Relaxed surfaces of Co2Ag2Te5Se (Pmmn)

Miller indices refer to the conventional cell with roughly a = 7.7 Å, b = 8.7 Å, c = 7.2 Å. A slab's termination, or an adsorbate's site, needn't be the most stable one. Unless it was free, the lattice is the bulk crystal's, which may come from another functional.

A (001) slab (8 Ag, 8 Co, 4 Se and 20 Te atoms, net moment 2.5 μB), relaxed in r2SCAN:
40
Lattice="7.732 0 0 0 8.6623 0 0 0 27.9985" pbc="T T F"
Ag 4.208 2.166 7.435
Ag 7.39 2.166 7.435
Te 3.945 5.067 8.819
Te 7.653 5.067 8.819
Te 3.945 7.926 8.819
Te 7.653 7.926 8.819
Te 1.933 2.166 8.953
Se 5.799 2.166 9.42
Co 1.933 4.376 10.307
Co 1.933 8.618 10.307
Co 5.799 0.017 10.464
Co 5.799 4.314 10.464
Se 1.933 6.497 11.448
Te 0.028 0.734 11.939
Te 3.838 0.734 11.939
Te 0.028 3.597 11.939
Te 3.838 3.597 11.939
Te 5.799 6.497 11.859
Ag 0.39 6.497 13.546
Ag 3.476 6.497 13.546
Ag 4.256 2.166 14.452
Ag 7.342 2.166 14.452
Te 1.933 2.166 16.139
Te 3.894 5.065 16.06
Te 7.704 5.065 16.06
Te 3.894 7.929 16.06
Te 7.704 7.929 16.06
Se 5.799 2.166 16.55
Co 1.933 4.349 17.535
Co 1.933 8.645 17.535
Co 5.799 0.045 17.692
Co 5.799 4.286 17.692
Se 1.933 6.497 18.579
Te 5.799 6.497 19.046
Te 0.079 0.736 19.18
Te 3.787 0.736 19.18
Te 0.079 3.595 19.18
Te 3.787 3.595 19.18
Ag 0.342 6.497 20.563
Ag 3.524 6.497 20.563

A (011) slab (8 Ag, 8 Co, 4 Se and 20 Te atoms, net moment 1.5 μB), relaxed in r2SCAN with the first 16 atoms held:
40
Lattice="7.732 0 0 0 11.2956 0 0 0 25.1079" pbc="T T F"
Te 0.015 1.57 10.524
Te 3.851 1.57 10.524
Te 3.881 6.874 10.935
Te 7.717 6.874 10.935
Co 5.799 5.266 11.638
Co 1.933 5.357 11.645
Te 0.015 3.75 12.348
Te 3.851 3.75 12.348
Te 3.881 9.054 12.759
Te 7.717 9.054 12.759
Ag 4.171 1.036 13.377
Ag 7.427 1.036 13.377
Se 1.933 6.242 13.905
Te 5.799 6.062 14.119
Co 1.933 8.621 14.377
Co 5.799 8.645 14.466
Te 3.88 2.103 7.142
Te 7.718 2.103 7.142
Ag 4.124 4.811 7.538
Ag 7.474 4.811 7.538
Te 5.799 10.77 8.415
Se 1.933 10.866 8.456
Co 1.933 1.917 8.905
Co 5.799 2.01 8.951
Te 1.933 4.471 9.188
Se 5.799 4.376 9.445
Ag 0.149 9.717 9.909
Ag 3.717 9.717 9.909
Te 1.933 11.241 14.64
Se 5.799 11.019 14.819
Ag 0.369 4.635 15.295
Ag 3.497 4.635 15.295
Te 0.03 8.281 16.096
Te 3.836 8.281 16.096
Co 5.799 0.824 16.816
Co 1.933 0.81 16.914
Te 0.025 2.525 17.02
Te 3.841 2.525 17.02
Te 0.027 10.687 17.73
Te 3.839 10.687 17.73

A (021) slab (12 Ag, 12 Co, 6 Se and 30 Te atoms, net moment 5.3 μB), relaxed in r2SCAN with the first 20 atoms held:
60
Lattice="7.732 0 0 0 16.8895 0 0 0 24.6982" pbc="T T F"
Te 3.881 9.83 10.918
Te 7.717 9.83 10.918
Se 1.933 6.797 11.074
Te 5.799 6.558 11.217
Ag 0.305 5.05 12.118
Ag 3.561 5.05 12.118
Te 3.881 2.148 12.196
Te 7.717 2.148 12.196
Co 5.799 0.399 12.331
Co 1.933 8.889 12.304
Co 1.933 0.483 12.368
Co 5.799 8.882 12.395
Te 0.015 15.623 12.502
Te 3.851 15.623 12.502
Ag 4.171 12.721 12.58
Ag 7.427 12.721 12.58
Te 1.933 11.213 13.481
Se 5.799 10.973 13.624
Te 0.015 7.941 13.78
Te 3.851 7.941 13.78
Te 5.799 13.354 7.058
Te 0.003 15.711 7.194
Te 3.863 15.711 7.194
Se 1.933 12.755 7.583
Te 3.905 4.996 8.127
Te 7.693 4.996 8.127
Ag 4.067 11.398 8.321
Ag 7.531 11.398 8.321
Te 3.914 8.326 8.43
Te 7.684 8.326 8.43
Co 5.799 6.627 8.72
Co 1.933 14.93 8.671
Co 1.933 6.587 8.773
Co 5.799 15.24 8.798
Ag 4.198 2.465 9.198
Ag 7.4 2.465 9.198
Te 1.933 0.496 9.647
Se 5.799 0.421 9.914
Te 3.902 14.126 10.078
Te 7.696 14.126 10.078
Te 0.036 3.645 14.62
Te 3.83 3.645 14.62
Se 1.933 0.46 14.784
Te 5.799 0.385 15.051
Ag 0.332 15.306 15.5
Ag 3.534 15.306 15.5
Co 1.933 2.531 15.9
Co 5.799 11.184 15.925
Co 5.799 2.841 16.027
Co 1.933 11.144 15.979
Te 0.048 9.445 16.268
Te 3.818 9.445 16.268
Ag 0.201 6.373 16.377
Ag 3.665 6.373 16.377
Te 0.039 12.775 16.572
Te 3.827 12.775 16.572
Se 5.799 5.016 17.115
Te 3.869 2.06 17.504
Te 7.729 2.06 17.504
Te 1.933 4.417 17.641

A (101) slab (8 Ag, 8 Co, 4 Se and 20 Te atoms, net moment 2.8 μB), relaxed in r2SCAN:
40
Lattice="8.6623 0 0 0 10.599 0 0 0 24.4014" pbc="T T F"
Te 2.166 2.978 7.068
Ag 2.166 0.378 7.637
Te 0.757 6.043 7.947
Te 3.574 6.043 7.947
Te 5.022 1.207 8.429
Te 7.972 1.207 8.429
Co 0.051 3.656 8.372
Co 4.28 3.656 8.372
Se 6.497 4.544 8.711
Ag 6.497 6.887 9.645
Ag 2.166 7.691 9.819
Se 2.166 10.425 10.113
Te 0.751 3.206 10.804
Te 3.58 3.206 10.804
Co 0.053 0.772 10.889
Co 4.278 0.772 10.889
Te 5.056 8.909 11.067
Te 7.937 8.909 11.067
Ag 6.497 4.578 11.414
Te 6.497 1.761 11.815
Te 2.166 7.474 12.587
Ag 2.166 4.657 12.987
Te 0.725 0.325 13.334
Te 3.606 0.325 13.334
Co 4.384 8.463 13.512
Co 8.609 8.463 13.512
Te 5.082 6.029 13.598
Te 7.912 6.029 13.598
Se 6.497 9.408 14.289
Ag 6.497 1.544 14.582
Ag 2.166 2.348 14.756
Se 2.166 4.691 15.69
Co 4.382 5.578 16.029
Co 8.611 5.578 16.029
Te 0.691 8.028 15.972
Te 3.64 8.028 15.972
Te 5.088 3.191 16.455
Te 7.905 3.191 16.455
Ag 6.497 8.857 16.765
Te 6.497 6.257 17.333
